Relaxed structures from a DFT study of CH3C(CH3)O adsorbed on Si/Ti-terminated Ti5Si3(0001)

They can include metastable forms and reference structures, such as a clean host or a free molecule. Learned potentials proposed many of the starting structures, and made any amorphous part.

A slab (C3H6OSi36Ti54, net moment 3.2 μB), relaxed in rev-vdW-DF2 with the first 48 atoms held:
100
Lattice="12.894 0 0 -6.447 11.1665 0 0 0 25" pbc="T T F"
Si 6.447 0.807 6
Si 2.525 1.458 6
Si 10.369 1.458 6
Ti 0 1.858 6
Ti 4.838 2.793 6
Ti 8.056 2.793 6
Si 0 4.529 6
Si 3.922 5.18 6
Si 8.972 5.18 6
Ti 6.447 5.58 6
Ti -1.609 6.515 6
Ti 1.609 6.515 6
Si 6.447 8.251 6
Si -2.525 8.902 6
Si 2.525 8.902 6
Ti 0 9.303 6
Ti -4.838 10.237 6
Ti 4.838 10.237 6
Ti 4.298 0 7.276
Ti 8.596 0 7.276
Ti -2.149 3.722 7.276
Ti 2.149 3.722 7.276
Ti -4.298 7.444 7.276
Ti 4.298 7.444 7.276
Ti 1.609 0.929 8.552
Ti 11.285 0.929 8.552
Ti 6.447 1.864 8.552
Si 3.922 2.264 8.552
Si 8.972 2.264 8.552
Si 0 2.915 8.552
Ti 4.838 4.651 8.552
Ti 8.056 4.651 8.552
Ti 0 5.586 8.552
Si -2.525 5.987 8.552
Si 2.525 5.987 8.552
Si 6.447 6.637 8.552
Ti -1.609 8.373 8.552
Ti 1.609 8.373 8.552
Ti 6.447 9.308 8.552
Si -3.922 9.709 8.552
Si 3.922 9.709 8.552
Si 0 10.36 8.552
Ti 4.298 0 9.829
Ti 8.596 0 9.829
Ti -2.149 3.722 9.829
Ti 2.149 3.722 9.829
Ti -4.298 7.444 9.829
Ti 4.298 7.444 9.829
Ti 0 1.813 11.046
Ti -4.873 10.262 11.028
Ti 4.873 10.262 11.03
Si 6.447 0.785 11.07
Si 2.556 1.476 11.126
Si 10.337 1.477 11.127
Ti 4.868 2.809 11.084
Ti 8.025 2.81 11.083
Si 0 4.472 11.138
Si 3.903 5.191 11.074
Si 8.99 5.191 11.073
Ti 6.447 5.543 11.086
Ti -1.586 6.528 11.084
Ti 1.586 6.528 11.082
Si -2.572 8.929 11.13
Si 2.572 8.929 11.13
Ti 0 9.273 11.087
Si 6.448 8.215 11.152
Ti 4.356 0.04 12.531
Ti 8.539 0.039 12.532
Ti 2.213 3.743 12.537
Ti 10.682 3.746 12.537
Ti 4.309 7.376 12.532
Ti 8.586 7.376 12.531
Ti 1.531 0.885 13.511
Ti 11.366 0.882 13.509
Ti 6.447 1.848 13.473
Si 0 3.014 13.48
Ti 4.825 4.659 13.475
Ti 8.072 4.659 13.476
Ti 0.001 5.635 13.477
Ti -1.588 8.361 13.481
Ti 1.589 8.36 13.482
Si -3.868 9.677 13.46
Si 3.869 9.676 13.462
Si 3.945 2.273 13.697
Si 8.952 2.271 13.694
Si -2.491 6.01 13.72
Si 2.492 6.009 13.718
Si 6.448 6.607 13.697
Ti 6.453 9.428 13.658
Si 0 10.314 13.725
O -0.002 0.152 14.662
C 6.487 10.254 15.68
H -4.249 10.56 15.935
H 4.318 10.375 15.986
C -5.158 10.383 16.53
C 5.253 10.293 16.558
H 5.192 9.362 17.142
H -4.994 9.45 17.09
H 1.183 0.039 17.265
H 5.305 11.137 17.275

A slab (C3H6OSi36Ti54, net moment 1.2 μB), relaxed in rev-vdW-DF2 with the first 48 atoms held:
100
Lattice="12.894 0 0 -6.447 11.1665 0 0 0 25" pbc="T T F"
Si 6.447 0.807 6
Si 2.525 1.458 6
Si 10.369 1.458 6
Ti 0 1.858 6
Ti 4.838 2.793 6
Ti 8.056 2.793 6
Si 0 4.529 6
Si 3.922 5.18 6
Si 8.972 5.18 6
Ti 6.447 5.58 6
Ti -1.609 6.515 6
Ti 1.609 6.515 6
Si 6.447 8.251 6
Si -2.525 8.902 6
Si 2.525 8.902 6
Ti 0 9.303 6
Ti -4.838 10.237 6
Ti 4.838 10.237 6
Ti 4.298 0 7.276
Ti 8.596 0 7.276
Ti -2.149 3.722 7.276
Ti 2.149 3.722 7.276
Ti -4.298 7.444 7.276
Ti 4.298 7.444 7.276
Ti 1.609 0.929 8.552
Ti 11.285 0.929 8.552
Ti 6.447 1.864 8.552
Si 3.922 2.264 8.552
Si 8.972 2.264 8.552
Si 0 2.915 8.552
Ti 4.838 4.651 8.552
Ti 8.056 4.651 8.552
Ti 0 5.586 8.552
Si -2.525 5.987 8.552
Si 2.525 5.987 8.552
Si 6.447 6.637 8.552
Ti -1.609 8.373 8.552
Ti 1.609 8.373 8.552
Ti 6.447 9.308 8.552
Si -3.922 9.709 8.552
Si 3.922 9.709 8.552
Si 0 10.36 8.552
Ti 4.298 0 9.829
Ti 8.596 0 9.829
Ti -2.149 3.722 9.829
Ti 2.149 3.722 9.829
Ti -4.298 7.444 9.829
Ti 4.298 7.444 9.829
Ti 8.022 2.812 11.039
Ti 6.451 5.546 11.035
Si 6.449 0.766 11.103
Si 2.571 1.486 11.134
Si 10.323 1.482 11.133
Ti -0.004 1.834 11.091
Ti 4.881 2.816 11.084
Si -0.007 4.511 11.066
Si 9.001 5.196 11.121
Ti -1.588 6.539 11.082
Ti 1.57 6.538 11.069
Si 6.446 8.201 11.125
Si -2.558 8.923 11.088
Si 2.535 8.915 11.062
Ti -0.009 9.265 11.082
Ti 4.858 10.249 11.091
Ti -4.871 10.253 11.078
Si 3.886 5.203 11.154
Ti -2.101 3.763 12.535
Ti 2.075 3.75 12.524
Ti -4.257 7.449 12.536
Ti 4.226 7.503 12.521
Ti -2.136 11.143 12.547
Ti 2.14 11.097 12.536
Ti 1.585 0.914 13.47
Ti 11.316 0.908 13.483
Ti 6.486 1.9 13.456
Si 9.046 2.222 13.489
Si 3.833 2.264 13.534
Ti 7.912 4.588 13.479
Ti -0.017 5.585 13.461
Si 6.422 6.706 13.488
Ti -1.634 8.375 13.472
Ti 1.609 8.372 13.458
Ti 6.447 9.342 13.476
Ti 4.874 4.599 13.592
Si 2.484 6.005 13.644
Si -0.007 2.872 13.733
Si -2.523 5.991 13.695
Si -3.954 9.725 13.691
Si 3.959 9.736 13.744
Si -0.003 10.315 13.685
O 6.518 3.623 14.636
C 5.301 3.482 15.394
H 4.726 5.641 15.453
H 5.635 1.335 15.737
C 4.957 4.76 16.119
C 5.34 2.258 16.275
H 4.343 2.056 16.692
H 4.066 4.608 16.741
H 5.806 5.11 16.734
H 6.055 2.406 17.106

A slab (C3H6OSi36Ti54, net moment 1.1 μB), relaxed in rev-vdW-DF2 with the first 48 atoms held:
100
Lattice="12.894 0 0 -6.447 11.1665 0 0 0 25" pbc="T T F"
Si 6.447 0.807 6
Si 2.525 1.458 6
Si 10.369 1.458 6
Ti 0 1.858 6
Ti 4.838 2.793 6
Ti 8.056 2.793 6
Si 0 4.529 6
Si 3.922 5.18 6
Si 8.972 5.18 6
Ti 6.447 5.58 6
Ti -1.609 6.515 6
Ti 1.609 6.515 6
Si 6.447 8.251 6
Si -2.525 8.902 6
Si 2.525 8.902 6
Ti 0 9.303 6
Ti -4.838 10.237 6
Ti 4.838 10.237 6
Ti 4.298 0 7.276
Ti 8.596 0 7.276
Ti -2.149 3.722 7.276
Ti 2.149 3.722 7.276
Ti -4.298 7.444 7.276
Ti 4.298 7.444 7.276
Ti 1.609 0.929 8.552
Ti 11.285 0.929 8.552
Ti 6.447 1.864 8.552
Si 3.922 2.264 8.552
Si 8.972 2.264 8.552
Si 0 2.915 8.552
Ti 4.838 4.651 8.552
Ti 8.056 4.651 8.552
Ti 0 5.586 8.552
Si -2.525 5.987 8.552
Si 2.525 5.987 8.552
Si 6.447 6.637 8.552
Ti -1.609 8.373 8.552
Ti 1.609 8.373 8.552
Ti 6.447 9.308 8.552
Si -3.922 9.709 8.552
Si 3.922 9.709 8.552
Si 0 10.36 8.552
Ti 4.298 0 9.829
Ti 8.596 0 9.829
Ti -2.149 3.722 9.829
Ti 2.149 3.722 9.829
Ti -4.298 7.444 9.829
Ti 4.298 7.444 9.829
Ti 8.028 2.815 11.034
Ti 6.446 5.542 11.039
Si 2.574 1.484 11.135
Si 10.324 1.483 11.126
Ti -0.002 1.822 11.079
Ti 4.879 2.82 11.081
Si 0.002 4.491 11.087
Si 3.887 5.202 11.105
Si 9.001 5.198 11.12
Ti -1.578 6.522 11.082
Ti 1.572 6.527 11.082
Si 6.445 8.199 11.134
Si -2.544 8.906 11.067
Si 2.541 8.905 11.062
Ti 0 9.259 11.071
Ti -4.861 10.247 11.09
Ti 4.858 10.25 11.091
Si 6.448 0.766 11.155
Ti 2.133 3.746 12.547
Ti -2.123 3.756 12.536
Ti -4.238 7.464 12.534
Ti 4.234 7.472 12.537
Ti -2.158 11.089 12.523
Ti 2.163 11.074 12.521
Ti 1.585 0.914 13.471
Ti 11.315 0.912 13.477
Si 3.875 2.189 13.527
Si 9.021 2.208 13.483
Ti 7.931 4.559 13.479
Ti 4.89 4.664 13.457
Ti -0.011 5.562 13.473
Si 6.448 6.723 13.489
Ti -1.619 8.359 13.461
Ti 1.61 8.373 13.459
Ti 6.446 9.347 13.483
Ti 6.419 1.921 13.602
Si -0.004 10.313 13.649
Si -0.002 2.878 13.693
Si -2.519 5.986 13.696
Si 2.486 6.005 13.686
Si -3.962 9.724 13.73
Si 3.964 9.727 13.744
O 6.402 3.836 14.638
C 5.696 2.846 15.41
H 7.289 1.283 15.454
H 3.979 4.174 15.75
C 6.65 1.924 16.127
C 4.649 3.478 16.292
H 7.386 2.492 16.727
H 3.995 2.704 16.721
H 6.087 1.229 16.763
H 5.127 4.042 17.114

A slab (C3H6OSi36Ti54, net moment 1.2 μB), relaxed in rev-vdW-DF2 with the first 48 atoms held:
100
Lattice="12.894 0 0 -6.447 11.1665 0 0 0 25" pbc="T T F"
Si 6.447 0.807 6
Si 2.525 1.458 6
Si 10.369 1.458 6
Ti 0 1.858 6
Ti 4.838 2.793 6
Ti 8.056 2.793 6
Si 0 4.529 6
Si 3.922 5.18 6
Si 8.972 5.18 6
Ti 6.447 5.58 6
Ti -1.609 6.515 6
Ti 1.609 6.515 6
Si 6.447 8.251 6
Si -2.525 8.902 6
Si 2.525 8.902 6
Ti 0 9.303 6
Ti -4.838 10.237 6
Ti 4.838 10.237 6
Ti 4.298 0 7.276
Ti 8.596 0 7.276
Ti -2.149 3.722 7.276
Ti 2.149 3.722 7.276
Ti -4.298 7.444 7.276
Ti 4.298 7.444 7.276
Ti 1.609 0.929 8.552
Ti 11.285 0.929 8.552
Ti 6.447 1.864 8.552
Si 3.922 2.264 8.552
Si 8.972 2.264 8.552
Si 0 2.915 8.552
Ti 4.838 4.651 8.552
Ti 8.056 4.651 8.552
Ti 0 5.586 8.552
Si -2.525 5.987 8.552
Si 2.525 5.987 8.552
Si 6.447 6.637 8.552
Ti -1.609 8.373 8.552
Ti 1.609 8.373 8.552
Ti 6.447 9.308 8.552
Si -3.922 9.709 8.552
Si 3.922 9.709 8.552
Si 0 10.36 8.552
Ti 4.298 0 9.829
Ti 8.596 0 9.829
Ti -2.149 3.722 9.829
Ti 2.149 3.722 9.829
Ti -4.298 7.444 9.829
Ti 4.298 7.444 9.829
Ti 1.582 6.537 11.034
Ti -0.001 9.264 11.039
Si 6.445 0.755 11.134
Si 2.541 1.46 11.061
Si 10.35 1.461 11.066
Ti 0 1.814 11.07
Ti 4.858 2.805 11.091
Ti 8.033 2.802 11.09
Si 3.877 5.204 11.126
Si 9.02 5.206 11.134
Ti 6.444 5.543 11.079
Ti -1.568 6.542 11.083
Si 6.449 8.213 11.088
Si -2.56 8.924 11.104
Si 2.553 8.92 11.12
Ti -4.875 10.249 11.082
Ti 4.869 10.244 11.083
Si 0.002 4.487 11.153
Ti 4.233 0.028 12.536
Ti 8.656 0.02 12.534
Ti 2.162 3.63 12.521
Ti 10.735 3.646 12.523
Ti 4.324 7.477 12.536
Ti 8.581 7.467 12.547
Ti 1.609 0.928 13.458
Ti 11.275 0.914 13.461
Ti 6.445 1.903 13.483
Ti 4.867 4.634 13.477
Ti 8.032 4.636 13.471
Si -2.57 5.91 13.533
Si 2.573 5.93 13.486
Ti 1.482 8.28 13.479
Ti -1.558 8.389 13.456
Ti 6.436 9.283 13.473
Si 0.001 10.445 13.489
Si -0.005 2.869 13.647
Ti -0.027 5.643 13.594
Si 3.964 2.283 13.744
Si 8.932 2.28 13.731
Si 6.445 6.6 13.693
Si -3.962 9.728 13.684
Si 3.928 9.708 13.696
O -0.049 7.555 14.637
C -0.775 6.568 15.397
H 0.812 4.995 15.451
H -2.472 7.923 15.745
C 0.164 5.633 16.119
C -1.817 7.208 16.281
H -0.412 4.935 16.74
H 0.892 6.195 16.734
H -2.485 6.441 16.697
H -1.332 7.754 17.112

A slab (C3H6OSi36Ti54, net moment 0.3 μB), relaxed in rev-vdW-DF2 with the first 48 atoms held:
100
Lattice="12.894 0 0 -6.447 11.1665 0 0 0 25" pbc="T T F"
Si 6.447 0.807 6
Si 2.525 1.458 6
Si 10.369 1.458 6
Ti 0 1.858 6
Ti 4.838 2.793 6
Ti 8.056 2.793 6
Si 0 4.529 6
Si 3.922 5.18 6
Si 8.972 5.18 6
Ti 6.447 5.58 6
Ti -1.609 6.515 6
Ti 1.609 6.515 6
Si 6.447 8.251 6
Si -2.525 8.902 6
Si 2.525 8.902 6
Ti 0 9.303 6
Ti -4.838 10.237 6
Ti 4.838 10.237 6
Ti 4.298 0 7.276
Ti 8.596 0 7.276
Ti -2.149 3.722 7.276
Ti 2.149 3.722 7.276
Ti -4.298 7.444 7.276
Ti 4.298 7.444 7.276
Ti 1.609 0.929 8.552
Ti 11.285 0.929 8.552
Ti 6.447 1.864 8.552
Si 3.922 2.264 8.552
Si 8.972 2.264 8.552
Si 0 2.915 8.552
Ti 4.838 4.651 8.552
Ti 8.056 4.651 8.552
Ti 0 5.586 8.552
Si -2.525 5.987 8.552
Si 2.525 5.987 8.552
Si 6.447 6.637 8.552
Ti -1.609 8.373 8.552
Ti 1.609 8.373 8.552
Ti 6.447 9.308 8.552
Si -3.922 9.709 8.552
Si 3.922 9.709 8.552
Si 0 10.36 8.552
Ti 4.298 0 9.829
Ti 8.596 0 9.829
Ti -2.149 3.722 9.829
Ti 2.149 3.722 9.829
Ti -4.298 7.444 9.829
Ti 4.298 7.444 9.829
Ti 4.877 2.815 11.033
Ti 8.033 2.807 11.029
Ti 6.448 5.535 11.034
Si 6.448 0.775 11.133
Si 2.575 1.488 11.13
Si 10.331 1.48 11.118
Ti 0.003 1.83 11.088
Si -0.004 4.509 11.073
Si 9 5.195 11.133
Ti -1.585 6.535 11.079
Ti 1.572 6.537 11.079
Si 6.446 8.193 11.131
Si -2.55 8.916 11.074
Si 2.54 8.916 11.073
Ti -0.005 9.271 11.079
Ti 4.863 10.249 11.088
Ti -4.866 10.254 11.086
Si 3.883 5.202 11.16
Ti -2.109 3.751 12.532
Ti 2.082 3.757 12.534
Ti -4.248 7.463 12.527
Ti 4.235 7.485 12.535
Ti -2.14 11.114 12.527
Ti 2.144 11.117 12.532
Ti 1.591 0.917 13.482
Ti 11.302 0.919 13.472
Ti 6.451 1.988 13.534
Si 3.876 2.246 13.475
Si 9.005 2.245 13.518
Ti 7.951 4.586 13.535
Ti -0.01 5.562 13.474
Si 6.44 6.687 13.475
Ti -1.618 8.379 13.462
Ti 1.625 8.394 13.474
Ti 6.448 9.33 13.482
Si -0.008 2.869 13.725
Si -2.506 5.996 13.676
Si 2.482 6.011 13.664
Si -3.955 9.728 13.711
Si 3.958 9.739 13.725
Si 0.001 10.339 13.676
Ti 4.899 4.616 13.76
C 6.485 3.699 15.313
H 5.751 1.555 15.425
H 7.97 5.408 15.427
O 5.272 4.401 15.545
C 6.397 2.311 15.963
C 7.644 4.468 15.963
H 7.38 1.865 16.163
H 8.524 3.84 16.156
H 5.841 2.408 16.91
H 7.285 4.895 16.913
